Relaxed crystal structures

YMo2Mn (I4/mmm), relaxed in r2SCAN:
{"group": "I4/mmm", "cell": {"a": 4.537, "c": 14.49}, "sites": [["Y", "4c", 0, 0.5, 0], ["Mo", "4d", 0, 0.5, 0.25], ["Mo", "4e", 0, 0, 0.155], ["Mn", "4e", 0, 0, 0.354]]}

YMo2Mn (P4/nmm), relaxed in r2SCAN:
{"group": "P4/nmm", "origin": 2, "cell": {"a": 3.176, "c": 147.276}, "sites": [["Y", "2c", 0.25, 0.25, 0.0098], ["Y", "2c", 0.75, 0.75, 0.0293], ["Y", "2c", 0.25, 0.25, 0.0489], ["Y", "2c", 0.75, 0.75, 0.0684], ["Y", "2c", 0.25, 0.25, 0.088], ["Y", "2c", 0.75, 0.75, 0.1076], ["Y", "2c", 0.25, 0.25, 0.1271], ["Y", "2c", 0.75, 0.75, 0.1466], ["Y", "2c", 0.25, 0.25, 0.1662], ["Y", "2c", 0.75, 0.75, 0.1863], ["Mn", "2c", 0.25, 0.25, 0.2015], ["Mo", "2c", 0.75, 0.75, 0.2103], ["Mn", "2c", 0.25, 0.25, 0.2207], ["Mo", "2c", 0.75, 0.75, 0.2307], ["Mn", "2c", 0.25, 0.25, 0.2405], ["Mo", "2c", 0.75, 0.75, 0.2505], ["Mn", "2c", 0.25, 0.25, 0.2602], ["Mo", "2c", 0.75, 0.75, 0.27], ["Mn", "2c", 0.25, 0.25, 0.2799], ["Mo", "2c", 0.75, 0.75, 0.2897], ["Mn", "2c", 0.25, 0.25, 0.2995], ["Mo", "2c", 0.75, 0.75, 0.3094], ["Mn", "2c", 0.25, 0.25, 0.3192], ["Mo", "2c", 0.75, 0.75, 0.329], ["Mn", "2c", 0.25, 0.25, 0.3389], ["Mo", "2c", 0.75, 0.75, 0.3487], ["Mn", "2c", 0.25, 0.25, 0.3586], ["Mo", "2c", 0.75, 0.75, 0.3685], ["Mn", "2c", 0.25, 0.25, 0.3782], ["Mo", "2c", 0.75, 0.75, 0.3887], ["Mo", "2c", 0.25, 0.25, 0.3988], ["Mo", "2c", 0.75, 0.75, 0.4096], ["Mo", "2c", 0.25, 0.25, 0.4201], ["Mo", "2c", 0.75, 0.75, 0.4309], ["Mo", "2c", 0.25, 0.25, 0.4414], ["Mo", "2c", 0.75, 0.75, 0.4521], ["Mo", "2c", 0.25, 0.25, 0.4627], ["Mo", "2c", 0.75, 0.75, 0.4734], ["Mo", "2c", 0.25, 0.25, 0.484], ["Mo", "2c", 0.75, 0.75, 0.4947]]}

YMo2Mn (P-1), relaxed in r2SCAN:
{"group": "P-1", "cell": {"a": 5.526, "b": 7.678, "c": 33.014, "alpha": 87.75, "beta": 93.35, "gamma": 89.95}, "sites": [["Mn", "1a", 0, 0, 0], ["Mn", "1d", 0.5, 0, 0], ["Y", "2i", 0.2613, 0.6209, 0], ["Mn", "2i", 0.2591, 0.2378, 0.0431], ["Mn", "2i", 0.771, 0.7477, 0.0431], ["Mn", "2i", 0.0291, 0.4859, 0.0838], ["Mn", "2i", 0.5302, 0.4855, 0.0866], ["Y", "2i", 0.7839, 0.1111, 0.0838], ["Y", "2i", 0.2747, 0.8609, 0.0838], ["Mn", "2i", 0.3172, 0.2297, 0.1263], ["Mn", "2i", 0.7711, 0.7282, 0.1262], ["Mn", "2i", 0.0609, -0.0291, 0.1733], ["Mn", "2i", 0.5594, -0.0288, 0.1705], ["Y", "2i", 0.2931, 0.6084, 0.1671], ["Y", "2i", 0.8238, 0.3352, 0.1673], ["Y", "2i", 0.8316, 0.062, 0.2567], ["Y", "2i", 0.3467, 0.846, 0.2567], ["Y", "2i", 0.3287, 0.307, 0.2474], ["Y", "2i", 0.846, 0.6067, 0.2482], ["Mo", "2i", 0.0412, 0.117, 0.3345], ["Mo", "2i", 0.5217, 0.1052, 0.3319], ["Mo", "2i", 0.3629, 0.4545, 0.3313], ["Mo", "2i", 0.8502, 0.4355, 0.3316], ["Mo", "2i", 0.6955, 0.784, 0.3324], ["Mo", "2i", 0.1769, 0.7723, 0.3343], ["Mo", "2i", 0.878, 0.9332, 0.3996], ["Mo", "2i", 0.3853, 0.934, 0.3996], ["Mo", "2i", 0.5455, 0.5985, 0.3984], ["Mo", "2i", 0.0487, 0.6009, 0.3986], ["Mo", "2i", 0.2146, 0.2663, 0.3985], ["Mo", "2i", 0.7161, 0.2696, 0.3982], ["Mo", "2i", 0.0723, 0.09, 0.4662], ["Mo", "2i", 0.5698, 0.0883, 0.4664], ["Mo", "2i", 0.4065, 0.4239, 0.4662], ["Mo", "2i", 0.9034, 0.4211, 0.4661], ["Mo", "2i", 0.7403, 0.7561, 0.4663], ["Mo", "2i", 0.2369, 0.7547, 0.4663]]}

YMo2Mn (P21/m), relaxed in r2SCAN:
{"group": "P2_1/m", "cell": {"a": 5.423, "b": 4.431, "c": 26.609, "beta": 95.43}, "sites": [["Y", "2e", 0.1754, 0.25, 0.2922], ["Y", "2e", 0.2485, 0.25, 0.5026], ["Y", "2e", 0.7035, 0.25, 0.3881], ["Y", "2e", 0.7935, 0.25, 0.6009], ["Mo", "2e", 0.0722, 0.25, 0.9751], ["Mo", "2e", 0.2872, 0.25, 0.0729], ["Mo", "2e", 0.3629, 0.25, 0.8783], ["Mo", "2e", 0.4989, 0.25, 0.1681], ["Mo", "2e", 0.5727, 0.25, 0.9752], ["Mo", "2e", 0.787, 0.25, 0.0729], ["Mo", "2e", 0.8647, 0.25, 0.8778], ["Mo", "2e", 1.0032, 0.25, 0.1711], ["Mn", "2e", 0.1333, 0.25, 0.7819], ["Mn", "2e", 0.3235, 0.25, 0.6935], ["Mn", "2e", 0.6413, 0.25, 0.7828], ["Mn", "2e", 0.6675, 0.25, 0.2594]]}
